Relaxed structures: Pnnm Pd2B(010) on I41/amd HfSiO4(110)

2 cells of Pd2B(010) on 1 of HfSiO4(110), with [10-1] along [1-1-1]; the film is strained by −1.4% and −5.0% in the plane and +4.5% along its normal. The learned potential PET-MAD placed the film on the substrate, for up to three pairs of terminations. DFT then relaxed up to 6 Å on each side of the interface, with the rest of the substrate held and the rest of the film rigid, and the same atoms of each slab alone.

The interface (10 B, 8 Hf, 32 O, 20 Pd and 8 Si atoms), relaxed in r2SCAN+rVV10:
78
Lattice="5.5123 0 0 -2.2875 5.0152 0 0 0 44.8" pbc="T T F"
O 4.168 1.078 6.672
O -0.925 3.926 6.657
Si -1.143 2.507 7.454
Hf 0.467 5.013 7.715
O 3.02 2.213 8.406
O 0.192 2.814 8.424
O 1.317 0.427 9.1
O 1.898 4.593 9.11
Hf 1.612 2.509 9.922
Si 5.511 0.001 9.955
O -0.131 1.361 10.811
O 3.36 3.653 10.806
O 2.62 1.363 11.399
O 0.606 3.65 11.402
Si 2.756 0 12.264
Hf -1.144 2.508 12.264
O 4.06 0.442 13.122
O -0.835 4.574 13.122
O 0.308 2.066 13.725
O 2.916 2.949 13.725
Hf 0 0 14.582
Si 1.612 2.508 14.582
O 1.752 1.138 15.44
O 1.473 3.877 15.44
O 4.508 1.138 16.043
O -1.283 3.877 16.043
Hf 2.756 0 16.901
Si -1.144 2.508 16.901
O 3.064 2.066 17.759
O 0.16 2.949 17.759
O 1.304 0.442 18.361
O 1.921 4.574 18.361
Si 0 0 19.219
Hf 1.612 2.508 19.219
O -0.146 1.373 20.065
O 3.362 3.654 20.088
O 2.6 1.368 20.7
O 0.598 3.655 20.683
Hf -1.136 2.502 21.538
Si 0.461 5.014 21.556
O 4.09 0.429 22.37
O -0.816 4.562 22.454
O 0.328 2.042 22.969
O 2.96 2.882 23.038
Si 1.592 2.551 23.852
Hf 3.176 4.997 23.87
O 1.519 3.961 24.614
O 1.561 1.178 24.778
Pd -0.139 3.742 26.075
B 1.819 0.827 26.162
Pd 3.948 1.147 26.178
B 3.687 3.053 26.856
Pd 1.914 2.398 27.637
Pd -1.924 4.994 27.583
Pd 0.834 4.921 28.583
Pd -0.839 2.456 28.684
B 4.885 0.545 29.426
B 0.957 3.079 29.468
Pd 1.182 1.155 30.287
Pd 2.773 3.68 30.279
Pd 3.92 1.163 31.268
Pd 0.03 3.67 31.304
B 2.121 0.548 32.113
B 3.733 3.056 32.113
Pd 1.932 2.443 32.956
Pd -1.968 4.951 32.956
Pd -0.822 2.44 33.946
Pd 0.791 4.947 33.946
B 4.87 0.55 34.796
B 0.97 3.058 34.796
Pd 1.181 1.152 35.581
Pd 2.793 3.659 35.581
Pd 3.943 1.149 36.667
Pd 0.043 3.657 36.667
B 2.136 0.54 37.475
B 3.748 3.048 37.475
Pd 1.95 2.432 38.148
Pd -1.95 4.939 38.148

The slab of I41/amd HfSiO4(110) alone (8 Hf, 32 O and 8 Si atoms), relaxed in r2SCAN+rVV10:
48
Lattice="5.5123 0 0 -2.2875 5.0152 0 0 0 32" pbc="T T F"
O 4.168 1.078 6.934
O -0.925 3.926 6.918
Si -1.143 2.507 7.715
Hf 0.467 5.013 7.977
O 3.02 2.213 8.668
O 0.192 2.814 8.685
O 1.317 0.427 9.362
O 1.898 4.593 9.372
Si 5.511 0.001 10.216
Hf 1.612 2.509 10.184
O -0.131 1.361 11.073
O 3.36 3.653 11.068
O 2.62 1.363 11.661
O 0.606 3.65 11.664
Si 2.756 0 12.526
Hf -1.144 2.508 12.526
O 4.06 0.442 13.384
O -0.835 4.574 13.384
O 0.308 2.066 13.986
O 2.916 2.949 13.986
Hf 0 0 14.844
Si 1.612 2.508 14.844
O 1.752 1.138 15.702
O 1.473 3.877 15.702
O 4.508 1.138 16.305
O -1.283 3.877 16.305
Hf 2.756 0 17.163
Si -1.144 2.508 17.163
O 3.064 2.066 18.02
O 0.16 2.949 18.02
O 1.304 0.442 18.623
O 1.921 4.574 18.623
Si 0 0 19.481
Hf 1.612 2.508 19.481
O -0.137 1.365 20.346
O 3.362 3.65 20.346
O 2.616 1.363 20.938
O 0.609 3.652 20.938
Si 2.756 0 21.789
Hf -1.144 2.508 21.817
O 4.079 0.428 22.637
O -0.854 4.587 22.636
O 0.269 2.2 23.328
O 2.956 2.815 23.328
Hf 0 0 24.033
Si 1.612 2.507 24.284
O 1.421 1.077 25.065
O 1.804 3.938 25.066

The strained slab of Pnnm Pd2B(010) alone (10 B and 20 Pd atoms), relaxed in r2SCAN+rVV10:
30
Lattice="5.5123 0 0 -2.2875 5.0152 0 0 0 25.6" pbc="T T F"
Pd 3.893 1.158 6.789
Pd -0.007 3.666 6.789
B 2.078 0.554 7.443
B 3.69 3.061 7.443
Pd 1.897 2.442 8.258
Pd -2.003 4.95 8.258
Pd -0.852 2.437 9.298
Pd 0.76 4.945 9.298
B 4.851 0.542 10.12
B 0.951 3.05 10.12
Pd 1.139 1.157 10.951
Pd 2.752 3.665 10.951
Pd 3.888 1.161 11.941
Pd -0.012 3.669 11.941
B 2.095 0.542 12.79
B 3.708 3.049 12.79
Pd 1.907 2.436 13.632
Pd -1.993 4.944 13.632
Pd -0.847 2.433 14.623
Pd 0.765 4.941 14.623
B 4.845 0.543 15.473
B 0.945 3.051 15.473
Pd 1.155 1.145 16.257
Pd 2.768 3.653 16.257
Pd 3.918 1.142 17.344
Pd 0.018 3.65 17.344
B 2.111 0.534 18.151
B 3.723 3.041 18.151
Pd 1.925 2.425 18.824
Pd -1.975 4.933 18.824
